Relaxed structures from a DFT study of one Sn atom on free-standing monolayer InSe with one Se vacancy in the upper face

They can include metastable forms and reference structures, such as a clean host or a free molecule. Learned potentials proposed many of the starting structures, and made any amorphous part.

A slab (In32Se31Sn), relaxed in r2SCAN+rVV10:
64
Lattice="16.0297 0 0 -8.0149 13.8821 0 0 0 19" pbc="T T F"
Se 1.969 3.453 6.445
Se 5.98 3.454 6.444
Se 9.984 3.453 6.443
Se 13.996 3.454 6.446
Se -0.032 6.928 6.44
Se 7.982 6.922 6.443
Se -2.033 10.391 6.44
Se 1.967 10.391 6.438
Se 9.988 10.397 6.446
Se -4.041 13.861 6.444
Se -0.033 13.863 6.45
Se 3.976 13.862 6.449
Se 7.984 13.865 6.373
Se 3.974 6.924 6.45
Se 11.989 6.923 6.451
Se 5.978 10.396 6.45
In 1.948 1.125 7.707
In 5.974 1.139 7.717
In 9.989 1.14 7.718
In 14.021 1.125 7.704
In -0.032 4.617 7.718
In 3.972 4.606 7.718
In 7.982 4.61 7.721
In 11.991 4.605 7.718
In -2.034 8.081 7.721
In 1.968 8.083 7.722
In 5.981 8.082 7.72
In 9.982 8.085 7.718
In -4.033 11.548 7.717
In -0.032 11.547 7.721
In 3.967 11.546 7.719
In 7.984 11.581 7.707
In 1.82 1.05 10.507
In 5.967 1.144 10.503
In 9.994 1.145 10.503
In 14.133 1.061 10.505
In -0.032 4.615 10.501
In 3.973 4.598 10.504
In 7.981 4.61 10.51
In 11.988 4.598 10.503
In -2.035 8.081 10.509
In 1.969 8.082 10.51
In 5.987 8.086 10.505
In 9.975 8.086 10.503
In -4.034 11.548 10.501
In -0.032 11.548 10.509
In 3.969 11.548 10.502
In 7.986 11.718 10.508
Se 1.958 3.419 11.754
Se 14.005 3.425 11.756
Se 5.976 3.452 11.787
Se 9.985 3.452 11.788
Se -0.033 6.922 11.787
Se 3.975 6.922 11.78
Se 7.982 6.924 11.789
Se 11.987 6.922 11.778
Se -2.036 10.394 11.787
Se 1.972 10.394 11.79
Se 6 10.421 11.754
Se 9.968 10.419 11.756
Se -4.074 13.869 11.754
Se -0.034 13.866 11.778
Se 4.006 13.87 11.755
Sn 7.977 13.867 12.627

A slab (In32Se31Sn), relaxed in r2SCAN+rVV10:
64
Lattice="16.0297 0 0 -8.0149 13.8821 0 0 0 19" pbc="T T F"
Sn -0.055 2.29 5.991
Se 4.061 0.006 7.331
Se 10.036 10.364 7.31
Se 6.022 3.458 7.426
Se 1.948 3.577 7.389
Se 3.99 6.949 7.436
Se 8.024 6.915 7.406
Se 12.04 6.903 7.447
Se -2.007 10.416 7.418
Se 5.986 10.398 7.384
Se 0.149 0.049 7.474
Se 8.086 0.013 7.462
Se 10.066 3.429 7.454
Se -0.018 6.926 7.484
Se 2.017 10.429 7.455
Se 4.118 13.873 7.552
Se -1.906 3.386 7.755
In -4.054 11.583 8.631
In 6.026 1.113 8.695
In 8.044 4.612 8.693
In 4.105 4.676 8.735
In -2.017 8.13 8.731
In 1.99 8.129 8.733
In 6.029 8.111 8.673
In 10.02 8.115 8.672
In -0.007 11.568 8.717
In 10.088 1.125 8.793
In 11.926 4.673 8.824
In 8.047 11.372 8.825
In 4.041 11.521 8.79
In 2.244 1.233 8.892
In 14.115 0.954 9.045
In 0.088 4.745 8.962
In -4.177 11.658 11.424
In 5.915 1.133 11.487
In 3.951 4.592 11.534
In 8.052 4.599 11.477
In 1.951 8.139 11.521
In 5.997 8.08 11.458
In -2.065 8.165 11.514
In 9.954 8.163 11.469
In -0.076 11.59 11.499
In 10.134 1.106 11.584
In 12.108 4.548 11.62
In 3.992 11.558 11.597
In 1.585 1.321 11.698
In 7.666 11.841 11.709
In 14.747 0.705 11.76
In 0.01 4.678 11.757
Se 7.984 0.025 12.748
Se 3.804 0.077 12.701
Se 6.013 3.467 12.72
Se 3.977 6.935 12.706
Se 8.002 6.917 12.73
Se 11.971 6.956 12.737
Se -2.157 10.506 12.722
Se 9.842 10.517 12.681
Se 14.088 3.316 12.803
Se 10.03 3.452 12.804
Se 1.911 10.441 12.797
Se 4.174 13.879 12.805
Se -0.068 7.066 12.852
Se 5.87 10.245 12.895
Se 2.052 3.618 13.009

A slab (In32Se31Sn), relaxed in r2SCAN+rVV10:
64
Lattice="16.0297 0 0 -8.0149 13.8821 0 0 0 19" pbc="T T F"
Sn 13.898 1.229 5.67
Se -7.892 13.811 6.391
Se 3.977 0.005 6.827
Se 1.996 3.466 6.775
Se 5.996 3.469 6.842
Se 9.972 3.497 6.775
Se -4.005 6.942 6.819
Se -0.014 6.947 6.778
Se 8.008 6.955 6.841
Se 1.991 10.419 6.778
Se 6.01 10.42 6.773
Se 9.998 10.435 6.826
Se 0 13.879 6.819
Se 4.006 6.941 6.904
Se -1.99 10.403 6.852
Se 12.216 0.115 7.529
Se 14.023 3.247 7.524
In 1.859 1.128 8.057
In 5.976 1.137 8.099
In 3.976 4.589 8.12
In 7.978 4.649 8.117
In 0.139 4.704 8.144
In -1.998 8.082 8.114
In 1.964 8.12 8.099
In 6.028 8.145 8.12
In 10.018 8.137 8.099
In 4.01 11.408 8.144
In -4.019 11.574 8.098
In 0.016 11.571 8.115
In 7.967 11.706 8.056
In 9.891 1.261 8.162
In 11.868 4.685 8.161
In 14.267 1.02 9.636
In 1.645 0.777 10.886
In 5.96 1.137 10.889
In 9.925 1.241 10.941
In 3.919 4.524 10.912
In 0.048 4.627 10.916
In 7.959 4.659 10.916
In 11.902 4.665 10.941
In -1.983 8.061 10.909
In 1.979 8.112 10.9
In 6.056 8.225 10.911
In 10.009 8.151 10.888
In -3.974 11.549 10.881
In 4.03 11.526 10.914
In 0.043 11.568 10.909
In 8.159 12.068 10.885
Se 12.154 0.111 11.766
Se 13.995 3.3 11.768
Se 1.906 3.213 12.113
Se 4.018 6.934 12.089
Se -6.04 10.482 12.105
Se 6.183 10.623 12.113
Se -4.081 13.871 12.108
Se 5.97 3.455 12.174
Se 0.016 6.921 12.222
Se -4.021 6.979 12.199
Se 8.007 6.984 12.174
Se -1.966 10.389 12.154
Se 2.029 10.406 12.223
Se -0.04 13.873 12.2
Se 9.935 3.518 12.27
In 14.499 0.882 13.331

A slab (In32Se31Sn), relaxed in r2SCAN+rVV10:
64
Lattice="16.0297 0 0 -8.0149 13.8821 0 0 0 19" pbc="T T F"
Sn 5.997 12.783 5.992
Se 4.066 0.005 7.296
Se 10.032 10.366 7.339
Se 10.078 3.449 7.448
Se 2.006 3.508 7.365
Se 6.043 3.477 7.396
Se -0.01 6.923 7.444
Se 8.033 6.941 7.425
Se 3.991 6.956 7.429
Se -2.008 10.409 7.414
Se 5.905 10.42 7.419
Se 0.043 13.881 7.438
Se -1.943 3.374 7.548
Se 12.043 6.873 7.461
Se 2.012 10.435 7.482
Se 8.046 13.742 7.466
Se 4.13 13.836 7.756
In -4.04 11.603 8.626
In 6 1.148 8.662
In 4.007 4.606 8.659
In 8.044 4.61 8.689
In 6.016 7.989 8.731
In -2.007 8.101 8.714
In 1.967 8.093 8.727
In 10.063 8.109 8.701
In -0.034 11.562 8.727
In 2.2 1.233 8.806
In 9.93 1.214 8.815
In 0.06 4.621 8.776
In 12.084 4.581 8.788
In 8.08 11.355 8.901
In 3.944 11.436 8.971
In 14.249 1.184 9.05
In 4.018 4.642 11.443
In -4.169 11.673 11.418
In 5.923 1.18 11.459
In 8.06 4.61 11.474
In -2.061 8.15 11.497
In 1.939 8.118 11.515
In 6.011 8.159 11.531
In 9.991 8.194 11.494
In -0.09 11.585 11.511
In 10.125 1.12 11.612
In 12.125 4.548 11.579
In 0.005 4.641 11.583
In 1.59 1.309 11.691
In 7.667 11.85 11.709
In 14.771 0.75 11.765
In 3.962 11.535 11.766
Se 7.972 0.036 12.73
Se 3.83 0.103 12.67
Se 6.026 3.493 12.72
Se 8.017 6.941 12.721
Se 3.995 6.962 12.697
Se 11.986 6.95 12.747
Se -2.164 10.495 12.716
Se 9.855 10.554 12.708
Se 12.17 0.023 12.813
Se -1.912 3.32 12.794
Se 10.042 3.468 12.799
Se -0.072 6.998 12.79
Se 2.08 3.663 12.875
Se 1.855 10.4 12.852
Se 5.906 10.292 13.008

A slab (In32Se31Sn), relaxed in r2SCAN+rVV10:
64
Lattice="16.0297 0 0 -8.0149 13.8821 0 0 0 19" pbc="T T F"
Se -5.842 10.249 6.474
Se -3.783 13.816 6.475
Se 1.987 3.565 6.635
Se 5.92 10.378 6.634
Se -7.797 13.756 6.624
Se 6.036 3.47 6.739
Se 4.003 6.943 6.704
Se 8.027 6.917 6.738
Se -1.911 10.357 6.733
Se 8.175 0.001 6.803
Se 12.101 6.801 6.801
Se 0.017 6.878 6.835
Se 2.065 10.427 6.835
Se 10.084 3.432 6.871
Se 12.197 0.036 7.003
Se 14.082 3.3 7.003
In 2.272 1.169 7.743
In 8.138 11.329 7.743
In -3.985 11.554 7.844
In 10.081 8.062 7.95
In 6.073 1.119 7.951
In 3.997 4.631 7.971
In 8.029 4.619 8.036
In 2.034 8.08 8.045
In 6.002 8.104 7.97
In 0.046 4.57 8.137
In -1.982 8.072 8.057
In 0.032 11.561 8.058
In 4.079 11.556 8.136
In 14.389 0.947 8.213
In 10.115 1.143 8.181
In 12.081 4.549 8.181
In 2.119 1.377 10.505
In 7.882 11.359 10.506
In -4.103 11.623 10.646
Sn 15.641 0.225 10.652
In 5.914 1.16 10.736
In 9.966 8.179 10.735
In 3.968 4.687 10.763
In 7.964 4.656 10.815
In -2.054 8.135 10.834
In 1.974 8.115 10.829
In 5.94 8.101 10.762
In -0.058 11.593 10.834
In -0.049 4.62 10.944
In 3.988 11.613 10.944
In 9.891 1.197 10.96
In 11.923 4.717 10.96
Se 3.87 0.03 11.959
Se 5.945 3.474 12.027
Se 7.979 6.996 12.027
Se -2.13 10.484 12.026
Se 9.922 10.514 11.959
Se 7.848 0.019 12.119
In 13.725 1.33 12.126
Se 2.031 3.486 12.095
Se -0.04 6.996 12.121
Se 3.978 6.958 12.1
Se 11.921 7.075 12.118
Se 1.936 10.418 12.122
Se 6.011 10.379 12.094
Se 9.922 3.526 12.203
Se -2.125 3.875 12.526
Se 3.597 13.784 12.526

A slab (In32Se31Sn), relaxed in r2SCAN+rVV10:
64
Lattice="16.0297 0 0 -8.0149 13.8821 0 0 0 19" pbc="T T F"
Se 15.914 0.14 6.011
Se -2.075 3.651 5.96
Se 3.836 13.861 6.009
Se 2.006 3.505 6.206
Se 9.953 3.509 6.201
Se -0.021 6.981 6.208
Se 1.959 10.413 6.203
Se 5.995 10.472 6.226
Se -0.115 13.877 6.213
Se 5.972 3.473 6.267
Se 4.017 6.97 6.27
Se 8.021 6.984 6.288
Se 11.947 7.031 6.297
Se -2.077 10.427 6.321
Se -4.063 13.82 6.299
Se 9.944 10.469 6.394
In 13.811 1.323 7.208
In 1.878 1.156 7.388
In 9.947 1.157 7.408
In -0.078 4.627 7.397
In 12.002 4.649 7.434
In 3.954 11.635 7.433
In 5.938 1.155 7.535
In 3.98 4.65 7.537
In 7.977 4.651 7.526
In -2.015 8.095 7.548
In 1.977 8.118 7.502
In 6.013 8.17 7.509
In -0.022 11.576 7.51
In 7.921 11.791 7.455
In 9.97 8.145 7.654
In -4.053 11.555 7.679
In 13.885 0.976 9.961
Sn 7.789 12.754 10.089
In 2.019 0.878 10.209
In 9.929 1.157 10.196
In -0.014 4.492 10.184
In 12.083 4.497 10.219
In 4.016 11.622 10.23
In 5.977 1.128 10.323
In 3.995 4.59 10.325
In 7.987 4.645 10.313
In -1.946 8.009 10.33
In 2.027 8.064 10.283
In 6.122 8.205 10.292
In 0.067 11.534 10.293
In 10.069 8.068 10.447
In -3.969 11.438 10.475
Se 6.311 10.747 11.325
Se 14.073 3.21 11.414
Se 11.927 0.043 11.478
Se 1.954 3.259 11.455
Se 10.012 3.45 11.502
Se 0.07 6.786 11.527
Se 4.081 6.98 11.536
Se 6 3.447 11.598
Se 12.106 6.766 11.561
Se 7.995 6.941 11.644
Se -1.847 10.322 11.612
Se 2.098 10.382 11.557
Se -0.022 13.858 11.56
Se -4.017 13.822 11.654
Se -5.64 10.146 11.988
In 8.629 12.054 13.04

A slab (In32Se31Sn), relaxed in r2SCAN+rVV10:
64
Lattice="16.0297 0 0 -8.0149 13.8821 0 0 0 19" pbc="T T F"
Se -2.032 3.69 6.225
Se 1.9 10.393 6.318
Se 11.963 0.068 6.443
Se 1.97 3.469 6.438
Se -3.973 6.926 6.414
Se -1.969 10.39 6.396
Se -4.074 13.854 6.437
Se 7.947 0.008 6.535
Se 15.864 0.001 6.496
Se 5.965 3.458 6.487
Se 9.982 3.497 6.507
Se 7.994 6.919 6.459
Se 0.015 6.988 6.478
Se 4.016 6.962 6.471
Se 6.039 10.502 6.718
Se 10.023 10.34 6.896
In 13.936 1.481 7.63
In 1.899 1.124 7.728
In -0.036 4.644 7.685
In 3.949 4.631 7.731
In 12.047 4.632 7.713
In -2.011 8.111 7.733
In 2.021 8.153 7.726
In -0.004 11.539 7.737
In -3.844 11.588 7.74
In 3.791 11.591 7.668
In 5.901 1.147 7.763
In 9.983 1.17 7.76
In 7.956 4.62 7.769
In 10.058 7.878 7.775
In 6.016 8.091 7.783
Sn 6.763 12.433 8.512
In 9.033 11.112 9.236
In 14.36 1.155 10.431
In 1.479 1.028 10.513
In 10.068 1.14 10.541
In 12.094 4.537 10.517
In -0.039 4.643 10.485
In 3.935 4.578 10.521
In -2.007 8.111 10.531
In 2.044 8.156 10.52
In 0.055 11.537 10.54
In -3.791 11.634 10.538
In 3.962 11.615 10.454
In 5.849 1.133 10.557
In 7.97 4.556 10.564
In 10.057 7.782 10.557
In 6.042 7.988 10.557
Se 6.17 10.494 11.365
Se -5.945 10.321 11.494
Se 12.221 0.047 11.694
Se 1.911 3.388 11.735
Se 0.027 6.965 11.75
Se 3.721 0.008 11.769
Se 7.969 0.001 11.751
Se -1.955 3.445 11.837
Se 5.938 3.436 11.833
Se 10.035 3.457 11.798
Se 3.983 6.907 11.814
Se -3.917 6.843 11.862
Se 8.008 6.849 11.913
Se -1.932 10.397 11.884
Se 2.042 10.432 11.866
In 7.91 12.271 12.775

A slab (In32Se31Sn), relaxed in r2SCAN+rVV10:
64
Lattice="16.0297 0 0 -8.0149 13.8821 0 0 0 19" pbc="T T F"
Se -0.008 0.214 6.064
Se -2.019 3.58 6.433
Se 2.003 3.58 6.432
Se 3.989 0.04 6.461
Se 8.007 0.043 6.544
Se 12.025 0.039 6.462
Se 6.003 3.498 6.526
Se 10.011 3.498 6.526
Se -4.044 7.011 6.527
Se -0.008 7.033 6.497
Se 4.028 7.011 6.527
Se -2.021 10.446 6.497
Se 2.006 10.446 6.498
Se 6.056 10.468 6.484
Se 9.958 10.468 6.484
Se 8.007 6.965 6.634
Sn 8.007 11.931 7.627
In 1.92 1.226 7.654
In 14.095 1.226 7.654
In -0.008 4.701 7.731
In -4.033 11.618 7.734
In 4.018 11.618 7.736
In 5.965 1.176 7.788
In 10.049 1.176 7.789
In 8.007 4.607 7.833
In 3.992 4.682 7.769
In 12.022 4.683 7.77
In -2.027 8.139 7.789
In 2.011 8.139 7.789
In -0.008 11.592 7.775
In 6.023 8.18 7.869
In 9.99 8.18 7.869
In 8.006 10.157 9.917
In 1.503 1.022 10.462
In 14.51 1.022 10.463
In -0.008 4.676 10.52
In -4.069 11.574 10.519
In 4.053 11.574 10.52
In 5.89 1.128 10.578
In 10.124 1.128 10.579
In 8.007 4.524 10.614
In 3.938 4.552 10.558
In 12.076 4.552 10.559
In -2.011 8.119 10.583
In 1.995 8.119 10.583
In -0.008 11.572 10.559
In 5.868 7.928 10.664
In 10.145 7.929 10.664
Se 3.71 0.022 11.71
Se 12.304 0.022 11.711
Se -1.93 3.361 11.742
Se 1.914 3.361 11.742
Se 8.007 0.019 11.797
Se 6.008 10.382 11.848
Se 10.005 10.384 11.846
Se -2.048 10.459 11.826
Se 2.031 10.459 11.827
Se 5.951 3.428 11.869
Se 10.062 3.428 11.87
Se 3.875 6.831 11.95
Se 8.007 6.87 11.852
Se -0.008 6.969 11.85
Se -3.891 6.832 11.95
In 8.006 12.386 12.937

A slab (In32Se31Sn), relaxed in r2SCAN+rVV10:
64
Lattice="16.0297 0 0 -8.0149 13.8821 0 0 0 19" pbc="T T F"
Se -2.006 3.497 6.714
Se 1.979 3.494 6.716
Se 3.976 6.93 6.737
Se 12.026 6.931 6.735
Se -5.978 10.377 6.714
Se 5.952 10.376 6.713
Se -3.988 13.831 6.716
Se -0.014 13.842 6.737
Se 3.958 13.83 6.714
Se 5.981 3.441 6.806
Se 10.023 3.441 6.806
Se 8.001 6.941 6.807
Se -0.013 6.895 6.852
Se -2.04 10.405 6.851
Se 2.014 10.405 6.851
In 6.018 1.097 8.041
In 9.984 1.096 8.041
In 3.969 4.645 8.04
In 8.002 4.607 8.045
In 12.034 4.646 8.041
In 5.952 8.08 8.042
In 10.051 8.08 8.041
In -0.013 4.553 8.101
In -2.029 8.071 8.081
In 2.002 8.072 8.081
In -4.068 11.576 8.101
In -0.013 11.562 8.081
In 4.043 11.576 8.102
In 2.393 1.37 8.217
In 13.606 1.372 8.215
In 8.002 11.075 8.215
Se 8 13.861 8.216
In 6.034 1.107 10.837
In 9.968 1.107 10.838
In 8.003 4.609 10.817
In 3.986 4.655 10.836
In 12.018 4.657 10.837
In 5.952 8.061 10.838
In 10.052 8.061 10.838
In -0.013 4.553 10.913
In -2.033 8.07 10.86
In 2.006 8.071 10.861
In -4.069 11.577 10.913
In -0.012 11.566 10.861
In 4.044 11.578 10.914
Sn 7.999 13.861 10.934
In 2.347 1.343 11.002
In 13.653 1.346 11
In 8.003 11.132 11
Se 5.994 3.449 12.069
Se 10.012 3.449 12.07
Se -0.013 6.92 12.105
Se 8.002 6.928 12.07
Se -2.019 10.394 12.105
Se 1.994 10.394 12.107
Se 3.992 6.922 12.163
Se 12.012 6.923 12.164
Se -0.014 13.861 12.162
Se -2.073 3.603 12.286
Se 2.048 3.602 12.285
Se -5.921 10.267 12.286
Se 5.897 10.267 12.287
Se -3.863 13.838 12.286
Se 3.836 13.839 12.287

A slab (In32Se31Sn), relaxed in r2SCAN+rVV10:
64
Lattice="16.0297 0 0 -8.0149 13.8821 0 0 0 19" pbc="T T F"
Se 5.931 10.298 5.947
Se -5.971 10.363 6.139
Se 1.956 10.377 6.144
Se 12.014 0.017 6.153
Se -1.967 3.436 6.217
Se 10.009 3.447 6.236
Se -0.008 6.9 6.241
Se 3.968 6.855 6.225
Se 8.023 6.891 6.226
Se 12.039 6.902 6.242
Se 7.97 13.71 6.166
Se 1.958 3.382 6.302
Se 5.979 3.425 6.266
Se -2.039 10.399 6.253
Se -4.052 13.841 6.297
Se -0.043 13.879 6.262
In 4.011 11.534 7.303
In 5.978 8.078 7.4
Sn 7.942 11.365 7.411
In 10.026 1.118 7.473
In 14.033 1.108 7.525
In 7.995 4.581 7.515
In 12.052 4.569 7.49
In -1.994 8.08 7.516
In 1.992 8.085 7.475
In 10.03 8.07 7.488
In -0.007 11.541 7.486
In 1.899 1.034 7.576
In 5.958 1.124 7.567
In -0.013 4.6 7.57
In 3.963 4.556 7.551
In -4.04 11.534 7.575
In 4.131 11.596 10.084
In 6.067 8.106 10.201
In 10.017 1.186 10.268
In 14.56 1.288 10.303
In 3.966 4.593 10.34
In 7.992 4.584 10.3
In 12.056 4.599 10.272
In -1.975 8.123 10.301
In 10.044 8.098 10.279
In 2.052 8.156 10.261
In 0.058 11.583 10.27
In 8.48 11.948 10.302
In 1.485 1.024 10.358
In 5.879 1.136 10.358
In 0.031 4.697 10.37
In -4.008 11.549 10.379
Se 12.276 0.059 11.342
Se 6.23 10.562 11.317
Se 8.012 0.011 11.549
Se -3.982 6.919 11.528
Se 8.015 6.931 11.52
Se 4.061 6.992 11.517
Se 2.16 10.509 11.481
Se 3.773 0.023 11.552
Se 1.975 3.449 11.618
Se 5.992 3.459 11.612
Se 10.034 3.465 11.569
Se -1.993 3.55 11.631
Se 0.061 7.041 11.59
Se -1.927 10.441 11.581
Se -5.903 10.29 11.702
In 6.46 13.015 13.053

A slab (In32Se31), relaxed in r2SCAN+rVV10:
63
Lattice="16.0297 0 0 -8.0149 13.8821 0 0 0 19" pbc="T T F"
Se 8.013 13.865 6.71
Se 2.001 3.457 6.919
Se 6.012 3.454 6.947
Se 10.013 3.454 6.947
Se 14.025 3.457 6.919
Se -0.002 6.931 6.913
Se 8.014 6.919 6.946
Se -1.997 10.388 6.913
Se 1.994 10.389 6.912
Se 6.005 10.392 6.918
Se 10.021 10.392 6.918
Se -4.006 13.861 6.92
Se 4.002 13.86 6.92
Se 4.01 6.92 6.961
Se 12.016 6.92 6.962
Se -0.002 13.869 6.961
In 1.936 1.101 8.124
In 14.091 1.101 8.123
In 8.013 11.629 8.122
In 5.994 1.139 8.219
In 10.032 1.138 8.217
In -0.002 4.62 8.186
In 3.997 4.595 8.218
In 8.013 4.609 8.228
In 12.028 4.595 8.218
In -1.996 8.085 8.206
In 1.992 8.085 8.204
In 6.019 8.094 8.217
In 10.008 8.094 8.218
In -3.999 11.544 8.186
In -0.002 11.54 8.204
In 3.995 11.544 8.187
In 1.7 0.965 10.937
In 14.326 0.964 10.936
In 8.013 11.899 10.935
In 5.954 1.14 11.005
In 10.072 1.139 11.003
In -0.002 4.606 10.969
In 3.978 4.559 11.004
In 8.013 4.608 11.018
In 12.047 4.56 11.004
In -1.998 8.083 10.993
In 1.995 8.083 10.992
In 6.04 8.128 11.003
In 9.987 8.128 11.004
In -0.002 11.542 10.992
In -4.012 11.551 10.968
In 4.008 11.551 10.968
Se 1.941 3.317 12.2
Se 14.085 3.317 12.199
Se 4.012 6.92 12.241
Se 12.014 6.919 12.242
Se 6.097 10.514 12.198
Se 9.93 10.514 12.199
Se -4.156 13.878 12.199
Se -0.001 13.87 12.243
Se 4.153 13.878 12.198
Se 5.999 3.446 12.29
Se 10.027 3.445 12.29
Se -0.001 6.907 12.273
Se 8.014 6.934 12.29
Se -2.018 10.401 12.272
Se 2.014 10.4 12.272
